Relaxed structures: amorphous Nb83Ta17 oxide

A learned potential made each cell by melting and quenching, and DFT then relaxed it at 0 K.

A cell of the glass, with its volume free (Nb23O70Ta5), relaxed in r2SCAN+rVV10:
98
Lattice="11.3444 0 0 0 11.3444 0 0 0 11.3444" pbc="T T T"
Nb 1.513 11.02 0.224
O 6.744 0.172 0.351
Nb 1.002 3.845 0.376
O 10.767 7.226 0.369
O 6.382 2.803 0.521
O 5.502 7.616 0.472
O 0.921 9.34 0.464
O 9.503 9.778 0.511
O 9.359 1.397 0.762
Nb 1.192 7.423 0.928
O 1.585 5.542 0.963
Nb 6.35 6.071 1.071
O 7.947 7.37 1.179
O 1.779 2.501 1.398
O 3.779 9.098 1.647
Nb 6.15 1.347 1.781
O 10.826 4.119 1.82
Nb 9.675 11.226 1.833
O 0.101 11.255 1.76
O 2.615 0.081 1.93
O 7.729 4.915 1.872
O 4.798 5.283 1.94
O 4.502 1.972 2.192
Nb 9.369 4.67 2.737
O 5.649 10.917 2.683
O 1.423 7.768 2.76
O 8.598 9.844 2.904
O 7.457 1.647 3.084
Nb 2.578 1.89 3.114
Nb 3.94 10.459 3.085
O 9.797 6.25 3.602
O 9.879 0.616 3.71
O 3.006 3.68 3.662
Nb 4.295 5.102 3.731
O 1.035 1.477 4.079
O 9.022 3.462 4.062
O 5.817 6.542 4.059
O 3.545 0.623 4.203
O 3.681 9.044 4.333
O 3.021 6.365 4.351
O 1.239 9.966 4.444
O 5.504 3.975 4.632
Nb 2.091 8.057 4.588
Ta 8.311 9.703 4.701
Nb 8.466 1.715 4.773
O 6.557 8.978 4.823
Nb 0.124 11.298 5.04
O 7.711 0.054 5.308
O 0.292 7.594 5.321
O 8.551 7.782 5.373
Nb 10.167 6.58 5.511
O 10.07 10.071 5.504
Nb 6.53 7.213 5.622
O 10.844 4.769 5.703
O 10.146 1.822 5.869
O 7.542 5.432 5.997
O 7.361 2.578 6.108
Nb 6.194 4.018 6.434
O 5.052 5.904 6.469
O 2.57 7.88 6.54
O 0.863 0.242 6.757
Nb 10.879 3.283 6.897
O 5.33 8.308 6.884
O 4.535 3.371 7.197
O 1.312 3.255 7.363
O 9.828 6.628 7.37
Nb 3.817 6.953 7.524
O 7.273 7.161 7.874
O 9.661 4.148 7.989
O 6.834 10.333 8.039
O 2.94 5.426 8.096
O 6.867 4.417 8.334
Nb 8.499 5.692 8.369
O 10.71 1.782 8.511
Nb 3.104 3.482 8.53
Ta 1.057 0.734 8.608
Ta 6.263 8.656 8.618
O 2.74 1.556 8.739
O 4.512 7.729 9.162
O 6.196 1.564 9.326
O 1.209 10.473 9.416
O 8.754 0.355 9.72
O 4.51 3.601 9.791
Nb 6.959 11.308 9.794
O 7.826 8.708 9.919
O 8.316 3.051 10.011
O 8.938 6.325 9.991
Ta 6.376 3.397 10.092
O 1.977 3.818 10.128
O 5.534 9.775 10.106
Ta 9.816 1.994 10.291
O 0.476 1.112 10.655
O 10.754 3.591 10.71
O 6.443 5.284 10.791
O 3.24 10.541 10.926
O 2.619 7.639 10.984
Nb 9.011 8.055 11.245
Nb 4.098 8.821 11.18

A cell of the glass, with its volume free (Nb23O70Ta5), relaxed in r2SCAN+rVV10:
98
Lattice="11.5029 0 0 0 11.5029 0 0 0 11.5029" pbc="T T T"
O 10.2 4.353 0.029
Nb 7.614 7.535 0.231
O 6.142 0.965 0.442
O 1.781 6.575 0.502
O 6.117 6.188 0.761
Nb 10.43 9.758 0.832
O 1.154 3.984 0.909
O 0.581 10.999 1.048
O 9.707 0.036 1.118
O 8.737 6.305 1.069
O 7.643 3.952 1.539
Nb 5.748 4.591 1.485
O 6.869 8.579 1.533
Nb 2.395 11.502 1.496
O 3.775 4.823 1.647
Nb 9.37 4.564 1.741
Nb 11.05 1.223 1.794
O 0.108 8.635 1.848
Nb 2.03 5.314 1.881
O 1.523 1.489 2.185
O 10.15 2.816 2.225
O 2.541 9.775 2.235
Ta 5.88 0.831 2.352
O 5.319 2.755 2.444
O 9.231 9.419 2.439
O 4.134 0.334 2.454
O 10.963 5.638 2.574
O 6.732 10.739 2.897
O 2.431 7.024 2.97
Ta 1.468 8.528 3.214
Nb 7.664 9.093 3.304
O 6.068 4.904 3.476
O 10.966 0.532 3.628
O 1.564 4.748 3.751
O 8.765 4.946 3.79
O 6.659 1.599 4.054
O 8.942 7.364 4.066
O 6.514 7.596 4.073
Nb 10.478 6.266 4.261
Nb 5.673 3.14 4.453
O 0.135 7.667 4.452
O 3.791 2.949 4.588
Ta 7.403 6.045 4.654
O 1.987 9.474 4.833
O 1.055 2.388 4.968
O 8.064 9.826 5.062
Nb 2.23 3.809 5.165
Ta 11.219 1 5.442
O 3.457 5.51 5.604
O 6.468 4.504 5.743
O 10.787 5.15 5.837
O 9.444 0.473 5.977
O 0.839 11.313 6.177
O 5.603 2.298 6.332
O 8.13 6.367 6.371
O 3.899 11.041 6.429
Nb 2.168 9.855 6.658
Nb 8.291 10.633 6.708
O 10.956 2.364 6.871
O 3.268 8.289 6.856
Nb 3.951 6.554 7.023
O 1.788 4.041 7.084
O 6.755 0.069 7.243
O 8.465 3.449 7.159
O 5.719 6.874 7.209
Nb 4.955 0.762 7.284
Nb 10.244 3.962 7.264
O 0.69 8.976 7.501
O 7.377 8.995 7.492
Nb 6.608 3.913 7.672
O 3.337 1.925 7.757
O 9.679 10.131 7.933
O 4.63 4.31 7.98
Nb 7.565 7.299 8.1
O 2.156 10.94 8.439
O 9.413 7.549 8.511
Nb 2.852 3.819 8.617
O 2.961 6.018 8.562
O 7.217 5.229 8.695
Ta 10.818 8.841 8.829
O 6.543 2.389 8.922
O 10.8 4.163 9.001
O 4.732 0.444 9.215
O 1.381 2.289 9.343
Nb 2.647 0.873 9.414
O 0.265 7.247 9.54
O 6.99 7.555 9.929
O 1.818 4.624 10.055
Nb 1.975 6.888 10.125
O 2.884 8.354 10.051
O 3.761 2.638 10.151
O 11.113 9.78 10.417
Nb 5.525 2.017 10.453
Nb 0.213 3.557 10.728
O 2.94 0.288 11.227
O 5.775 3.628 11.298
O 11.332 1.901 11.415
O 9.082 8.736 11.414

A cell of the glass, with its volume free (Nb24O70Ta4), relaxed in r2SCAN+rVV10:
98
Lattice="11.3462 0 0 0 11.3462 0 0 0 11.3462" pbc="T T T"
Nb 7.243 2.175 0.066
Nb 0.561 6.432 0.192
Nb 6.71 7.738 0.336
O 7.742 3.985 0.509
O 4.446 4.76 0.476
O 2.425 2.71 0.62
O 1.624 8.059 0.656
O 8.507 7.134 0.781
O 9.583 10.956 0.827
Nb 10.831 1.084 0.899
O 6.757 0.64 1.079
O 1.775 5.105 1.081
Nb 9.559 4.006 1.204
O 9.062 2.06 1.259
O 0.926 0.022 1.456
O 6.249 6.327 1.511
O 6.508 9.131 1.625
Nb 1.878 9.616 1.627
Nb 7.907 10.499 1.61
O 11.3 2.866 1.721
O 11.017 6.918 1.781
Nb 1.808 3.547 2.424
Nb 4.818 5.441 2.352
Nb 9.274 7.244 2.515
O 8.944 9.076 2.605
O 9.455 5.013 2.656
O 3.726 6.815 2.695
O 3.58 3.921 2.76
O 0.471 9.254 2.898
O 3.168 9.354 2.96
O 8.132 0.194 3.256
O 1.877 2.042 3.573
O 1.057 4.851 3.698
O 5.77 4.9 3.918
O 8.132 6.711 3.919
O 10.806 1.285 4.34
O 5.573 7.859 4.409
Ta 3.55 8.036 4.408
O 10.444 7.432 4.491
Nb 9.215 0.527 4.725
O 1.645 7.56 4.799
Nb 0.04 9.061 4.775
O 1.355 10.621 4.948
Nb 1.548 1.06 5.138
O 9.848 10.191 5.163
Nb 0.821 5.739 5.309
O 3.744 6.222 5.255
O 3.417 1.033 5.709
O 10.418 5.205 5.65
Nb 5.411 5.468 5.704
Nb 8.848 6.454 5.707
O 3.953 9.169 5.824
O 6.113 10.703 5.837
O 8.234 1.454 6.041
O 7.902 8.289 5.984
Nb 6.132 8.764 5.986
O 7.431 5.391 6.111
O 1.865 4.506 6.288
O 0.252 8.849 6.65
O 0.847 1.674 6.724
Ta 4.774 0.33 6.797
O 4.968 4.063 6.782
O 5.649 7.033 6.905
O 9.622 7.01 7.413
O 0.873 6.462 7.522
O 5.68 1.709 7.621
Nb 8.121 1.602 7.976
O 9.965 1.554 8.079
Nb 2.146 5.172 8.118
O 3.601 6.25 8.128
O 6.036 9.067 8.077
O 3.946 10.943 8.235
O 7.479 3.36 8.257
Nb 10.986 8.006 8.261
O 7.543 11.151 8.289
Nb 0.473 1.81 8.654
Ta 5.591 3.656 8.659
O 0.99 3.545 8.798
O 9.563 9.251 8.771
Nb 5.115 7.391 8.908
O 1.799 0.627 9.099
O 3.556 3.753 9.145
O 5.769 5.408 9.118
O 3.648 8.571 9.075
O 1.002 9.338 9.113
Ta 7.753 9.434 9.109
Nb 2.595 10.128 9.475
O 7.163 7.606 9.659
O 8.222 1.571 10.042
O 11.121 7.191 10.001
O 1.887 5.612 10.072
O 5.732 2.669 10.342
O 11.075 1.533 10.512
O 5.014 7.453 10.844
O 7.609 9.771 10.919
Nb 2.966 4.161 10.975
O 10.615 4.929 11.33
O 2.832 10.302 11.302

A cell of the glass, with its volume free (Nb23O70Ta5), relaxed in r2SCAN+rVV10:
98
Lattice="11.6973 0 0 0 11.6973 0 0 0 11.6973" pbc="T T T"
O 9.408 1.469 0.182
Ta 2.969 8.741 0.673
O 0.079 2.938 0.811
O 5.325 11.135 0.823
Ta 11.067 1.166 0.865
O 2.965 6.821 0.865
O 4.731 2.065 1.032
O 7.791 6.981 1.101
O 10.423 7.688 1.071
O 1.127 8.981 1.116
O 10.773 10.86 1.175
O 8.035 3.908 1.344
O 6.409 9.122 1.783
Nb 11.09 9.261 1.974
O 3.709 9.43 2.181
O 4.035 4.155 2.257
Nb 3.33 5.875 2.467
O 1.992 2.18 2.56
Nb 0.33 3.56 2.648
O 1.565 4.919 2.596
O 5.193 6.62 2.587
Nb 6.865 7.358 2.649
O 11.001 1.422 2.718
Nb 3.763 2.272 2.747
O 10.382 4.519 2.654
Nb 5.267 10.528 2.902
O 4.364 0.44 3.037
O 9.294 9.25 2.961
Nb 8.52 4.272 3.069
O 7.009 11.051 3.409
O 8.062 6.055 3.519
O 2.35 7.262 3.49
O 0.182 9.532 3.687
O 6.617 3.912 3.857
O 9.037 2.719 4.124
O 6.88 8.451 4.266
Ta 8.395 10.114 4.378
O 0.081 3.047 4.477
O 9.609 11.523 4.527
O 4.17 2.734 4.556
O 3.786 5.479 4.564
Ta 10.491 1.602 4.687
O 4.74 9.978 4.665
Nb 5.232 4.253 4.983
O 0.41 0.355 5.08
Nb 2.371 6.865 5.315
O 10.241 5.897 5.366
Nb 0.523 10.275 5.403
O 8.795 8.731 5.749
O 6.364 6.004 5.761
O 0.827 7.872 5.812
O 2.344 10.204 5.895
O 1.44 5.435 6.085
O 7.407 11.004 6.062
O 3.771 7.729 6.208
Nb 7.255 7.694 6.177
Nb 4.081 9.624 6.405
O 10.2 1.864 6.547
Nb 11.387 6.241 6.596
O 5.69 3.781 6.732
O 10.986 10.152 6.783
O 6.048 8.857 7.005
O 8.635 3.893 7.071
Nb 7.17 4.865 7.45
O 4.865 11.12 7.412
O 7.947 6.671 7.604
O 10.663 7.64 7.712
Nb 6.86 10.794 7.754
O 11.123 4.717 7.868
Nb 10.294 3.069 7.996
O 3.283 9.312 8.254
O 8.395 9.757 8.334
Ta 10.265 9.294 8.461
O 7.397 0.695 8.578
O 11.694 1.934 8.719
O 2.234 0.175 8.765
O 6.885 4.588 9.216
O 0.173 10.097 9.202
Nb 3.707 10.723 9.335
Nb 0.497 0.253 9.44
O 9.983 0.025 9.539
O 9.189 2.765 9.488
O 5.65 10.16 9.645
O 4.487 0.835 10.083
Nb 8.534 0.992 10.137
O 10.098 8.331 10.113
O 8.878 5.628 10.817
O 6.967 2.387 10.916
O 2.936 10.083 10.918
O 7.76 8.698 11.022
O 0.696 0.562 11.248
Nb 7.354 4.341 11.169
O 7.311 11.565 11.159
Nb 9.135 7.363 11.426
Nb 5.611 1.081 11.466
O 4.796 8.439 11.511
Nb 6.222 9.599 11.463
O 5.923 5.092 11.687

A cell of the glass, with its volume free (Nb23O70Ta5), relaxed in r2SCAN+rVV10:
98
Lattice="11.307 0 0 0 11.307 0 0 0 11.307" pbc="T T T"
O 8.994 7.759 0.035
O 10.378 0.759 0.111
Ta 1.281 4.491 0.094
O 10.856 9.63 0.266
O 2.145 2.763 0.523
O 3.994 0.391 0.557
O 6.836 4.287 0.71
O 5.735 9.558 1.094
Nb 8.907 1.084 1.175
O 6.704 1.337 1.339
O 11.111 3.666 1.329
O 8.429 10.598 1.289
Ta 4.314 8.206 1.352
O 2.433 8.01 1.523
Nb 9.605 8.934 1.608
Nb 3.046 1.875 1.844
O 4.622 3.053 1.796
O 1.683 5.392 1.836
O 1.629 0.319 1.949
Nb 5.64 11.219 1.909
O 11.016 7.648 1.996
O 4.674 6.546 2.313
O 8.385 2.733 2.368
Nb 6.404 3.357 2.354
O 10.296 1.299 2.673
Nb 1.292 6.972 2.686
O 8.386 7.821 2.671
Nb 10.243 3.372 2.887
O 9.333 5.042 3.038
O 10.266 9.984 3.042
O 4.246 0.647 3.06
O 4.257 9.011 3.179
O 2.204 2.653 3.283
O 6.662 5.012 3.275
Nb 0.476 11.13 3.269
O 6.476 11.039 3.596
Nb 8.093 6.328 3.738
O 1.42 9.427 3.778
O 5.958 2.403 4.024
O 2.746 7.075 4.108
Nb 4.703 6.494 4.181
O 0.231 6.339 4.275
O 11.189 3.481 4.51
O 6.444 7.304 4.55
O 0.858 0.83 4.753
Ta 3.001 9.073 4.779
Nb 5.235 0.432 4.916
O 4.583 4.803 4.88
O 3.578 10.789 5.221
Nb 1.88 2.505 5.262
O 3.67 2.111 5.414
O 8.842 6.424 5.386
O 4.389 7.832 5.71
Nb 5.551 3.303 5.835
O 1.887 4.348 5.771
Nb 0.235 5.294 5.797
O 7.255 4.064 5.884
O 5.891 10.109 5.88
O 5.932 1.467 6.338
Nb 6.179 8.376 6.478
O 2.169 8.935 6.526
O 8.037 8.858 6.741
O 10.039 4.714 6.818
O 10.911 9.027 6.897
O 1.178 2.167 7.049
O 6.732 6.499 6.986
Nb 8.152 5.304 7.11
O 0.826 6.528 7.066
O 4.715 3.771 7.422
Nb 9.479 8.677 7.905
Nb 1.284 8.204 7.985
O 5.554 8.504 8.308
O 7.634 4.183 8.522
O 8.893 6.763 8.467
O 10.789 0.955 8.812
Ta 1.004 2.097 8.914
O 2.714 7.449 8.906
O 4.02 11.128 8.913
O 4.844 5.779 8.978
O 2.924 2.561 9.071
O 10.97 7.801 9.138
O 9.471 10.031 9.192
Nb 4.179 3.92 9.268
O 1.338 9.803 9.291
Nb 4.534 7.496 9.532
O 0.428 3.625 9.8
O 5.613 3.141 10.062
Nb 11.052 10.79 10.071
O 1.5 0.701 10.261
Ta 9.857 6.578 10.252
Nb 3.101 10.811 10.307
Nb 7.541 3.677 10.398
O 2.886 4.882 10.487
O 8.975 4.951 10.577
O 8.349 2.115 10.831
O 3.678 9.024 10.803
O 0.187 6.016 10.993
O 5.227 7.162 11.236

A cell of the glass, with its volume free (Nb23O70Ta5), relaxed in r2SCAN+rVV10:
98
Lattice="11.5668 0 0 0 11.5668 0 0 0 11.5668" pbc="T T T"
O 4.165 9.151 0.031
O 0.236 6.006 0.091
O 9.235 6.393 0.057
O 5.326 2.287 0.538
O 8.915 0.119 0.777
O 6.275 7.006 0.751
O 10.003 8.812 0.874
Nb 10.748 4.605 1.048
Nb 8.18 7.596 1.26
O 4.363 0.059 1.371
Nb 10.637 0.806 1.425
O 9.939 2.746 1.438
O 7.529 9.365 1.462
Nb 4.207 9.799 1.727
O 0.527 7.982 1.875
O 0.644 4.063 1.986
O 11.215 10.685 2.125
O 0.666 1.539 2.228
O 3.417 6.866 2.158
Ta 5.372 2.754 2.33
O 5.33 4.629 2.276
Nb 5.339 6.514 2.274
O 3.365 2.818 2.417
O 9.556 4.92 2.5
O 2.627 9.498 2.527
O 7.283 2.668 2.581
O 7.342 6.533 2.793
O 5.32 8.641 2.866
O 9.381 7.677 2.979
Nb 10.715 9.109 3.006
Nb 1.9 7.566 3.113
O 9.614 1.175 3.245
Nb 1.726 2.696 3.228
Nb 9.057 2.934 3.201
O 1.121 6.088 3.764
O 5.165 1.71 3.959
Nb 8.553 6.038 4.3
O 5.239 6.6 4.268
O 0.493 8.658 4.273
O 9.769 10.152 4.314
O 7.131 11.561 4.445
O 1.995 1.297 4.488
O 8.141 4.266 4.529
O 10.6 3.327 4.638
O 4.679 10.315 4.703
O 1.626 3.877 4.76
Nb 4.735 8.292 4.846
O 2.884 7.984 4.922
O 10.318 6.053 4.992
Nb 5.393 0.36 5.247
Ta 0.346 5.127 5.427
Nb 8.583 10.982 5.467
O 7.729 6.831 5.749
O 8.827 1.467 5.754
O 7.705 9.439 5.997
O 1.956 10.33 6.063
Nb 2.063 0.568 6.281
O 3.91 0.966 6.296
Nb 10.316 2.368 6.308
O 0.107 1.178 6.381
O 1.162 6.496 6.4
Nb 1.345 8.458 6.483
O 5.352 8.122 6.56
O 6.291 0.154 7.036
O 11.327 4.122 7.021
O 11.241 8.913 6.983
O 9.502 11 7.238
Nb 7.21 8.019 7.299
O 2.075 0.928 8.148
O 9.005 8.319 8.089
O 2.122 8.523 8.113
O 9.556 2.651 8.154
O 6.69 9.4 8.489
Nb 10.37 9.946 8.487
O 7.337 6.601 8.64
O 4.172 10.116 8.741
Ta 5.748 11.042 8.745
Nb 10.713 3.781 9.044
O 10.04 5.643 8.984
O 0.263 10.923 9.089
O 0.602 2.685 9.316
O 4.872 1.064 9.554
Nb 8.922 7.017 9.598
O 3.937 7.272 9.695
O 10.658 8.183 9.814
Ta 1.289 0.89 9.905
Nb 3.165 8.776 9.854
O 9.263 10.492 9.912
O 6.563 11.025 10.577
O 2.653 11.289 10.667
O 8.02 8.352 10.817
O 2.578 2.178 10.94
O 10.324 3.854 10.87
O 1.509 8.551 10.93
Nb 4.021 1.11 11.199
O 11.458 0.847 11.282
Ta 8.088 10.303 11.379
Nb 11.48 7.823 11.501
